Relaxed structures: P-421c Pd4S(110) on Fm-3m LiF(100)

2 cells of Pd4S(110) on 10 of LiF(100), with [001] along [011]; the film is strained by +0.2% and −3.5% in the plane and +2.2% along its normal. The learned potential PET-MAD placed the film on the substrate, for up to three pairs of terminations. DFT then relaxed up to 6 Å on each side of the interface, with the rest of the substrate held and the rest of the film rigid, and the same atoms of each slab alone.

The interface (90 F, 90 Li, 64 Pd and 16 S atoms), relaxed in r2SCAN+rVV10:
260
Lattice="5.6093 0 0 0 14.0232 0 0 0 44.8" pbc="T T F"
F 1.407 1.402 6.564
F 4.212 1.402 6.564
Li 0.002 2.803 6.646
Li 2.806 2.803 6.646
F 1.407 4.207 6.564
F 4.212 4.207 6.564
Li 0.002 5.607 6.646
Li 2.806 5.607 6.646
F 1.407 7.011 6.564
F 4.212 7.011 6.564
Li 0.002 8.412 6.646
Li 2.806 8.412 6.646
F 1.407 9.816 6.564
F 4.212 9.816 6.564
Li 0.002 11.217 6.646
Li 2.806 11.217 6.646
F 1.407 12.62 6.564
F 4.212 12.62 6.564
Li 0.002 14.021 6.646
Li 2.806 14.021 6.646
F 0.003 -0.001 8.59
F 2.807 -0.001 8.59
Li 1.407 1.404 8.579
Li 4.211 1.404 8.579
F 0.003 2.804 8.59
F 2.807 2.804 8.59
Li 1.407 4.209 8.579
Li 4.211 4.209 8.579
F 0.003 5.609 8.59
F 2.807 5.609 8.59
Li 1.407 7.013 8.579
Li 4.211 7.013 8.579
F 0.003 8.413 8.59
F 2.807 8.413 8.59
Li 1.407 9.818 8.579
Li 4.211 9.818 8.579
F 0.003 11.218 8.59
F 2.807 11.218 8.59
Li 1.407 12.623 8.579
Li 4.211 12.623 8.579
Li 0 0 10.579
Li 2.805 0 10.579
F 1.402 1.402 10.579
F 4.207 1.402 10.579
Li 0 2.805 10.579
Li 2.805 2.805 10.579
F 1.402 4.207 10.579
F 4.207 4.207 10.579
Li 0 5.609 10.579
Li 2.805 5.609 10.579
F 1.402 7.012 10.579
F 4.207 7.012 10.579
Li 0 8.414 10.579
Li 2.805 8.414 10.579
F 1.402 9.816 10.579
F 4.207 9.816 10.579
Li 0 11.219 10.579
Li 2.805 11.219 10.579
F 1.402 12.621 10.579
F 4.207 12.621 10.579
F 0 0 12.562
F 2.805 0 12.562
Li 1.402 1.402 12.562
Li 4.207 1.402 12.562
F 0 2.805 12.562
F 2.805 2.805 12.562
Li 1.402 4.207 12.562
Li 4.207 4.207 12.562
F 0 5.609 12.562
F 2.805 5.609 12.562
Li 1.402 7.012 12.562
Li 4.207 7.012 12.562
F 0 8.414 12.562
F 2.805 8.414 12.562
Li 1.402 9.816 12.562
Li 4.207 9.816 12.562
F 0 11.219 12.562
F 2.805 11.219 12.562
Li 1.402 12.621 12.562
Li 4.207 12.621 12.562
Li 0 0 14.546
Li 2.805 0 14.546
F 1.402 1.402 14.546
F 4.207 1.402 14.546
Li 0 2.805 14.546
Li 2.805 2.805 14.546
F 1.402 4.207 14.546
F 4.207 4.207 14.546
Li 0 5.609 14.546
Li 2.805 5.609 14.546
F 1.402 7.012 14.546
F 4.207 7.012 14.546
Li 0 8.414 14.546
Li 2.805 8.414 14.546
F 1.402 9.816 14.546
F 4.207 9.816 14.546
Li 0 11.219 14.546
Li 2.805 11.219 14.546
F 1.402 12.621 14.546
F 4.207 12.621 14.546
F 0 0 16.529
F 2.805 0 16.529
Li 1.402 1.402 16.529
Li 4.207 1.402 16.529
F 0 2.805 16.529
F 2.805 2.805 16.529
Li 1.402 4.207 16.529
Li 4.207 4.207 16.529
F 0 5.609 16.529
F 2.805 5.609 16.529
Li 1.402 7.012 16.529
Li 4.207 7.012 16.529
F 0 8.414 16.529
F 2.805 8.414 16.529
Li 1.402 9.816 16.529
Li 4.207 9.816 16.529
F 0 11.219 16.529
F 2.805 11.219 16.529
Li 1.402 12.621 16.529
Li 4.207 12.621 16.529
Li 2.807 0.003 18.516
Li 5.606 0.002 18.515
F 1.402 1.402 18.52
F 4.206 1.403 18.516
Li 2.798 2.807 18.516
Li 5.606 2.807 18.516
F 1.398 4.208 18.517
F 4.203 4.208 18.517
Li 2.799 5.609 18.518
Li 5.604 5.609 18.519
F 1.399 7.01 18.517
F 4.204 7.011 18.517
Li 2.804 8.412 18.516
Li 5.604 8.412 18.516
F 1.402 9.816 18.515
F 4.207 9.818 18.519
Li 0.004 11.216 18.516
Li 2.804 11.217 18.513
F 1.404 12.624 18.516
F 4.209 12.619 18.516
Li 1.396 1.413 20.514
Li 4.202 1.423 20.512
F 2.802 2.809 20.51
F 5.597 2.81 20.506
Li 1.389 4.196 20.525
Li 4.2 4.198 20.499
F 2.797 5.607 20.517
F 5.6 5.609 20.519
Li 1.396 7.018 20.5
Li 4.196 7.02 20.524
F 0 8.41 20.508
F 2.795 8.41 20.504
Li 1.401 9.796 20.51
Li 4.204 9.806 20.513
F 0.013 11.228 20.51
F 2.802 11.23 20.508
Li 1.409 12.634 20.498
Li 4.213 12.608 20.5
F 2.816 14.014 20.512
F 5.605 14.012 20.508
Li 2.845 0.044 22.483
Li 5.567 0.045 22.458
F 1.39 1.392 22.475
F 4.2 1.41 22.477
Li 2.751 2.752 22.539
F 1.387 4.199 22.482
Li 2.779 5.614 22.491
Li 5.582 5.6 22.499
F 1.407 7 22.548
F 4.197 7.02 22.481
Li 5.559 8.465 22.538
F 1.398 9.809 22.476
F 4.198 9.827 22.475
Li 0.041 11.173 22.479
Li 2.765 11.175 22.459
Li 0.018 2.762 22.584
F 4.2 4.219 22.56
Li 2.828 8.455 22.573
F 4.244 12.573 22.558
F 1.439 12.668 22.562
Pd 3.857 4.254 24.79
Pd 1.103 6.952 24.775
Pd 4.094 11.634 24.788
Pd 1.272 13.587 24.783
Pd 1.089 4.288 25.327
Pd 3.944 6.925 25.342
Pd 1.264 11.055 25.443
Pd 4.051 0.142 25.453
Pd 2.183 1.847 26.241
Pd 5.008 9.365 26.268
Pd 5.031 2.458 26.482
Pd 2.241 8.74 26.485
S 0.41 0.381 26.677
S 3.222 10.818 26.683
S 3.093 3.871 26.834
S 0.288 7.316 26.809
Pd 5.048 5.269 27.337
Pd 2.244 5.921 27.32
Pd 5.156 12.377 27.342
Pd 2.348 12.838 27.342
Pd 3.875 0.796 28.393
Pd 1.21 3.402 28.377
Pd 4.01 7.788 28.382
Pd 1.083 10.396 28.395
Pd 1.076 0.722 28.907
Pd 3.889 10.47 28.917
Pd 3.964 3.442 29.032
Pd 1.157 7.747 29.021
Pd 2.173 5.295 30.096
Pd 4.983 5.895 30.093
Pd 2.173 12.306 30.096
Pd 4.983 12.907 30.093
S 3.1 0.334 30.533
S 0.288 3.839 30.53
S 3.1 7.346 30.533
S 0.288 10.85 30.53
Pd 4.98 1.784 30.969
Pd 2.177 2.387 30.969
Pd 4.98 8.796 30.969
Pd 2.177 9.398 30.969
Pd 3.931 4.258 32.079
Pd 1.131 6.929 32.083
Pd 3.931 11.27 32.079
Pd 1.131 13.941 32.083
Pd 1.128 4.26 32.69
Pd 3.933 6.928 32.696
Pd 1.128 11.271 32.69
Pd 3.933 13.939 32.696
Pd 2.166 1.776 33.805
Pd 4.975 2.401 33.799
Pd 2.166 8.788 33.805
Pd 4.975 9.413 33.799
S 0.273 0.339 34.233
S 3.082 3.836 34.23
S 0.273 7.351 34.233
S 3.082 10.847 34.23
Pd 4.991 5.293 34.678
Pd 2.185 5.886 34.683
Pd 4.991 12.305 34.678
Pd 2.185 12.898 34.683
Pd 3.96 0.734 35.768
Pd 1.155 3.44 35.775
Pd 3.96 7.746 35.768
Pd 1.155 10.452 35.775
Pd 1.137 0.699 36.396
Pd 3.937 3.475 36.395
Pd 1.137 7.711 36.396
Pd 3.937 10.487 36.395
Pd 4.877 5.869 37.64
Pd 4.877 12.881 37.64
Pd 2.073 5.317 37.655
Pd 2.073 12.329 37.655
S 3.076 0.36 37.893
S 0.269 3.817 37.895
S 3.076 7.372 37.893
S 0.269 10.828 37.895
Pd 4.951 1.722 38.269
Pd 2.145 2.454 38.276
Pd 4.951 8.734 38.269
Pd 2.145 9.466 38.276

The strained slab of P-421c Pd4S(110) alone (64 Pd and 16 S atoms), relaxed in r2SCAN+rVV10:
80
Lattice="5.6093 0 0 0 14.0232 0 0 0 26.88" pbc="T T F"
Pd 1.596 6.692 6.722
Pd 4.405 11.499 6.716
Pd 3.833 4.595 6.861
Pd 1.025 13.596 6.86
Pd 4.298 7.109 7.341
Pd 1.499 11.083 7.334
Pd 3.88 0 7.359
Pd 1.078 4.164 7.357
Pd 2.025 1.657 8.307
Pd 4.83 2.508 8.308
Pd 2.418 8.748 8.389
Pd 5.225 9.445 8.384
S 0.56 7.34 8.636
S 3.368 10.851 8.63
S 0.093 0.442 8.731
S 2.899 3.723 8.73
Pd 2.462 5.874 9.293
Pd 5.266 12.311 9.29
Pd 5.223 5.389 9.354
Pd 2.416 12.795 9.355
Pd 3.928 0.817 10.339
Pd 1.125 3.346 10.339
Pd 4.032 7.823 10.387
Pd 1.221 10.363 10.391
Pd 1.114 0.662 10.9
Pd 3.918 3.501 10.903
Pd 1.169 7.704 10.934
Pd 3.967 10.482 10.934
Pd 2.145 5.287 12.065
Pd 4.955 5.888 12.062
Pd 2.145 12.299 12.065
Pd 4.955 12.899 12.062
S 3.072 0.326 12.502
S 0.26 3.831 12.499
S 3.072 7.338 12.502
S 0.26 10.842 12.499
Pd 4.952 1.776 12.938
Pd 2.149 2.379 12.938
Pd 4.952 8.788 12.938
Pd 2.149 9.39 12.938
Pd 3.903 4.25 14.049
Pd 3.903 11.262 14.049
Pd 1.103 6.921 14.052
Pd 1.103 13.933 14.052
Pd 1.101 4.252 14.659
Pd 3.906 6.92 14.665
Pd 1.101 11.263 14.659
Pd 3.906 13.931 14.665
Pd 2.139 1.768 15.774
Pd 4.947 2.394 15.768
Pd 2.139 8.78 15.774
Pd 4.947 9.405 15.768
S 0.245 0.332 16.202
S 3.054 3.828 16.2
S 0.245 7.343 16.202
S 3.054 10.839 16.2
Pd 4.963 5.285 16.647
Pd 4.963 12.297 16.647
Pd 2.158 5.878 16.653
Pd 2.158 12.89 16.653
Pd 3.933 0.726 17.737
Pd 1.127 3.432 17.745
Pd 3.933 7.738 17.737
Pd 1.127 10.444 17.745
Pd 1.109 0.691 18.366
Pd 3.909 3.467 18.364
Pd 1.109 7.703 18.366
Pd 3.909 10.479 18.364
Pd 2.045 5.309 19.625
Pd 4.849 5.861 19.61
Pd 2.045 12.321 19.625
Pd 4.849 12.873 19.61
S 3.048 0.352 19.862
S 0.241 3.809 19.864
S 3.048 7.364 19.862
S 0.241 10.82 19.864
Pd 4.923 1.714 20.238
Pd 2.117 2.446 20.245
Pd 4.923 8.726 20.238
Pd 2.117 9.458 20.245

The interface (90 F, 90 Li, 64 Pd and 16 S atoms), relaxed in r2SCAN+rVV10:
260
Lattice="5.6093 0 0 0 14.0232 0 0 0 46.08" pbc="T T F"
F 1.407 1.402 7.049
F 4.212 1.402 7.049
F 1.407 4.207 7.049
F 4.212 4.207 7.049
F 1.407 7.011 7.049
F 4.212 7.011 7.049
F 1.407 9.816 7.049
F 4.212 9.816 7.049
F 1.407 12.62 7.049
F 4.212 12.62 7.049
Li 0.002 2.803 7.131
Li 2.806 2.803 7.131
Li 0.002 5.607 7.131
Li 2.806 5.607 7.131
Li 0.002 8.412 7.131
Li 2.806 8.412 7.131
Li 0.002 11.217 7.131
Li 2.806 11.217 7.131
Li 0.002 14.021 7.131
Li 2.806 14.021 7.131
F 0.003 -0.001 9.075
F 2.807 -0.001 9.075
Li 1.407 1.404 9.064
Li 4.211 1.404 9.064
F 0.003 2.804 9.075
F 2.807 2.804 9.075
Li 1.407 4.209 9.064
Li 4.211 4.209 9.064
F 0.003 5.609 9.075
F 2.807 5.609 9.075
Li 1.407 7.013 9.064
Li 4.211 7.013 9.064
F 0.003 8.413 9.075
F 2.807 8.413 9.075
Li 1.407 9.818 9.064
Li 4.211 9.818 9.064
F 0.003 11.218 9.075
F 2.807 11.218 9.075
Li 1.407 12.623 9.064
Li 4.211 12.623 9.064
Li 0 0 11.064
Li 2.805 0 11.064
F 1.402 1.402 11.064
F 4.207 1.402 11.064
Li 0 2.805 11.064
Li 2.805 2.805 11.064
F 1.402 4.207 11.064
F 4.207 4.207 11.064
Li 0 5.609 11.064
Li 2.805 5.609 11.064
F 1.402 7.012 11.064
F 4.207 7.012 11.064
Li 0 8.414 11.064
Li 2.805 8.414 11.064
F 1.402 9.816 11.064
F 4.207 9.816 11.064
Li 0 11.219 11.064
Li 2.805 11.219 11.064
F 1.402 12.621 11.064
F 4.207 12.621 11.064
F 0 0 13.047
F 2.805 0 13.047
Li 1.402 1.402 13.047
Li 4.207 1.402 13.047
F 0 2.805 13.047
F 2.805 2.805 13.047
Li 1.402 4.207 13.047
Li 4.207 4.207 13.047
F 0 5.609 13.047
F 2.805 5.609 13.047
Li 1.402 7.012 13.047
Li 4.207 7.012 13.047
F 0 8.414 13.047
F 2.805 8.414 13.047
Li 1.402 9.816 13.047
Li 4.207 9.816 13.047
F 0 11.219 13.047
F 2.805 11.219 13.047
Li 1.402 12.621 13.047
Li 4.207 12.621 13.047
Li 0 0 15.031
Li 2.805 0 15.031
F 1.402 1.402 15.031
F 4.207 1.402 15.031
Li 0 2.805 15.031
Li 2.805 2.805 15.031
F 1.402 4.207 15.031
F 4.207 4.207 15.031
Li 0 5.609 15.031
Li 2.805 5.609 15.031
F 1.402 7.012 15.031
F 4.207 7.012 15.031
Li 0 8.414 15.031
Li 2.805 8.414 15.031
F 1.402 9.816 15.031
F 4.207 9.816 15.031
Li 0 11.219 15.031
Li 2.805 11.219 15.031
F 1.402 12.621 15.031
F 4.207 12.621 15.031
F 0 0 17.014
F 2.805 0 17.014
Li 1.402 1.402 17.014
Li 4.207 1.402 17.014
F 0 2.805 17.014
F 2.805 2.805 17.014
Li 1.402 4.207 17.014
Li 4.207 4.207 17.014
F 0 5.609 17.014
F 2.805 5.609 17.014
Li 1.402 7.012 17.014
Li 4.207 7.012 17.014
F 0 8.414 17.014
F 2.805 8.414 17.014
Li 1.402 9.816 17.014
Li 4.207 9.816 17.014
F 0 11.219 17.014
F 2.805 11.219 17.014
Li 1.402 12.621 17.014
Li 4.207 12.621 17.014
Li 0.001 0.001 19
Li 2.805 0.001 19
F 1.404 1.405 19.002
F 4.208 1.405 19.001
Li 0 2.803 19.003
Li 2.804 2.804 19.003
F 1.404 4.209 19.006
F 4.208 4.21 19.005
Li 0.001 5.612 19.006
Li 2.805 5.611 19.006
F 1.404 7.01 19.007
F 4.208 7.01 19.008
Li 0 8.412 19.004
Li 2.805 8.41 19.004
F 1.404 9.812 19
F 4.208 9.812 19.001
Li 0 11.218 19
Li 2.805 11.217 18.999
F 1.404 12.622 18.997
F 4.209 12.622 18.997
F 0.001 0 20.982
F 2.809 -0.001 20.983
Li 1.404 1.393 20.999
Li 4.21 1.393 20.998
F 0.003 2.808 20.99
F 2.808 2.809 20.991
Li 1.404 4.206 20.998
Li 4.21 4.211 20.992
F 0.003 5.608 21.003
F 2.808 5.607 21.003
Li 1.404 7.018 21.012
Li 4.208 7.016 21.012
F 0.005 8.416 20.998
F 2.805 8.414 20.997
Li 1.406 9.809 20.986
Li 4.208 9.81 20.995
F 0.004 11.216 20.974
F 2.807 11.218 20.974
Li 1.403 12.631 20.988
Li 4.208 12.63 20.986
Li 0 2.767 22.941
Li 2.815 2.764 22.945
Li 0.008 11.235 22.907
Li 2.811 11.237 22.908
F 1.407 1.398 22.988
F 4.208 1.395 22.971
F 1.407 4.195 23.008
F 4.216 4.207 23.015
Li 0.013 5.638 22.979
Li 2.8 5.635 22.972
F 1.403 7.02 22.997
F 4.21 7.013 23.005
Li 2.816 8.414 22.995
Li 5.604 8.41 22.987
F 1.413 9.83 23.016
F 4.208 9.829 22.966
F 1.403 12.618 22.951
F 4.214 12.613 22.993
Li 0.006 14.017 22.987
Li 2.805 14.021 22.98
Pd 1.446 3.528 25.6
Pd 4.246 4.248 25.588
Pd 1.456 10.548 25.572
Pd 4.263 11.272 25.596
S 5.197 2.154 26.005
S 2.389 5.634 26.004
S 5.194 9.172 26.004
S 2.393 12.636 26.01
Pd 4.247 0.094 26.322
Pd 1.446 0.678 26.294
Pd 4.245 7.107 26.297
Pd 1.439 7.698 26.311
Pd 3.28 2.528 27.491
Pd 0.472 5.262 27.488
Pd 3.281 9.541 27.483
Pd 0.488 12.265 27.48
Pd 0.476 2.567 28.113
Pd 3.285 5.218 28.113
Pd 0.48 9.584 28.116
Pd 3.287 12.227 28.122
Pd 1.525 0.087 29.206
Pd 4.331 0.689 29.218
Pd 1.525 7.1 29.211
Pd 4.33 7.7 29.208
S 2.432 2.136 29.656
S 5.235 5.65 29.654
S 2.436 9.147 29.654
S 5.241 12.661 29.651
Pd 4.325 3.593 30.096
Pd 1.519 4.192 30.093
Pd 4.328 10.603 30.097
Pd 1.522 11.202 30.097
Pd 0.475 1.722 31.193
Pd 3.275 6.063 31.189
Pd 0.475 8.734 31.193
Pd 3.275 13.075 31.189
Pd 3.278 1.721 31.806
Pd 0.473 6.064 31.8
Pd 3.278 8.732 31.806
Pd 0.473 13.076 31.8
Pd 1.517 3.594 32.917
Pd 4.328 4.194 32.914
Pd 1.517 10.605 32.917
Pd 4.328 11.206 32.914
S 5.242 2.138 33.352
S 2.445 5.645 33.354
S 5.242 9.149 33.352
S 2.445 12.656 33.354
Pd 4.324 0.083 33.79
Pd 1.521 0.686 33.79
Pd 4.324 7.095 33.79
Pd 1.521 7.698 33.79
Pd 3.311 2.488 34.928
Pd 0.509 5.296 34.93
Pd 3.311 9.5 34.928
Pd 0.509 12.308 34.93
Pd 0.539 2.62 35.468
Pd 3.345 5.165 35.473
Pd 0.539 9.632 35.468
Pd 3.345 12.176 35.473
Pd 1.75 0.125 36.546
Pd 4.558 0.653 36.546
Pd 1.75 7.136 36.546
Pd 4.558 7.665 36.546
S 2.495 2.174 37.17
S 5.296 5.61 37.165
S 2.495 9.185 37.17
S 5.296 12.622 37.165
Pd 4.369 3.519 37.475
Pd 1.562 4.263 37.475
Pd 4.369 10.531 37.475
Pd 1.562 11.274 37.475
Pd 0.632 1.875 38.505
Pd 3.429 5.914 38.497
Pd 0.632 8.886 38.505
Pd 3.429 12.926 38.497
Pd 3.498 1.451 39.075
Pd 0.681 6.333 39.069
Pd 3.498 8.463 39.075
Pd 0.681 13.345 39.069

The strained slab of P-421c Pd4S(110) alone (64 Pd and 16 S atoms), relaxed in r2SCAN+rVV10:
80
Lattice="5.6093 0 0 0 14.0232 0 0 0 26.88" pbc="T T F"
Pd 1.57 3.527 6.713
Pd 4.374 4.258 6.714
Pd 1.57 10.539 6.713
Pd 4.374 11.269 6.714
S 5.31 2.157 7.051
S 2.505 5.629 7.051
S 5.31 9.168 7.051
S 2.505 12.64 7.051
Pd 4.343 0.108 7.449
Pd 1.539 0.666 7.449
Pd 4.343 7.12 7.449
Pd 1.538 7.678 7.45
Pd 3.375 2.532 8.596
Pd 0.571 5.253 8.595
Pd 3.374 9.544 8.597
Pd 0.572 12.265 8.595
Pd 0.541 2.562 9.214
Pd 3.347 5.225 9.215
Pd 0.541 9.573 9.214
Pd 3.347 12.237 9.215
Pd 1.586 0.084 10.317
Pd 4.392 0.692 10.319
Pd 1.586 7.096 10.317
Pd 4.392 7.703 10.319
S 2.483 2.141 10.743
S 5.285 5.645 10.741
S 2.483 9.152 10.743
S 5.286 12.656 10.741
Pd 4.39 3.59 11.205
Pd 1.585 4.193 11.204
Pd 4.39 10.602 11.205
Pd 1.585 11.205 11.204
Pd 0.528 1.722 12.291
Pd 3.328 6.063 12.287
Pd 0.528 8.734 12.291
Pd 3.328 13.075 12.287
Pd 3.331 1.721 12.904
Pd 0.526 6.064 12.898
Pd 3.331 8.732 12.904
Pd 0.526 13.076 12.898
Pd 1.57 3.594 14.015
Pd 4.381 4.194 14.012
Pd 1.57 10.605 14.015
Pd 4.381 11.206 14.012
S 5.295 2.138 14.45
S 5.295 9.149 14.45
S 2.498 5.645 14.452
S 2.498 12.656 14.452
Pd 4.377 0.083 14.888
Pd 1.574 0.686 14.888
Pd 4.377 7.095 14.888
Pd 1.574 7.698 14.888
Pd 3.364 2.488 16.026
Pd 0.562 5.296 16.028
Pd 3.364 9.5 16.026
Pd 0.562 12.308 16.028
Pd 0.592 2.62 16.566
Pd 3.398 5.165 16.571
Pd 0.592 9.632 16.566
Pd 3.398 12.176 16.571
Pd 1.803 0.125 17.644
Pd 4.611 0.653 17.644
Pd 1.803 7.136 17.644
Pd 4.611 7.665 17.644
S 2.549 2.174 18.268
S 5.349 5.61 18.263
S 2.549 9.185 18.268
S 5.349 12.622 18.263
Pd 4.422 3.519 18.573
Pd 1.615 4.263 18.573
Pd 4.422 10.531 18.573
Pd 1.615 11.274 18.573
Pd 0.685 1.875 19.603
Pd 3.482 5.914 19.595
Pd 0.685 8.886 19.603
Pd 3.482 12.926 19.595
Pd 3.551 1.451 20.172
Pd 0.735 6.333 20.167
Pd 3.551 8.463 20.172
Pd 0.735 13.345 20.167
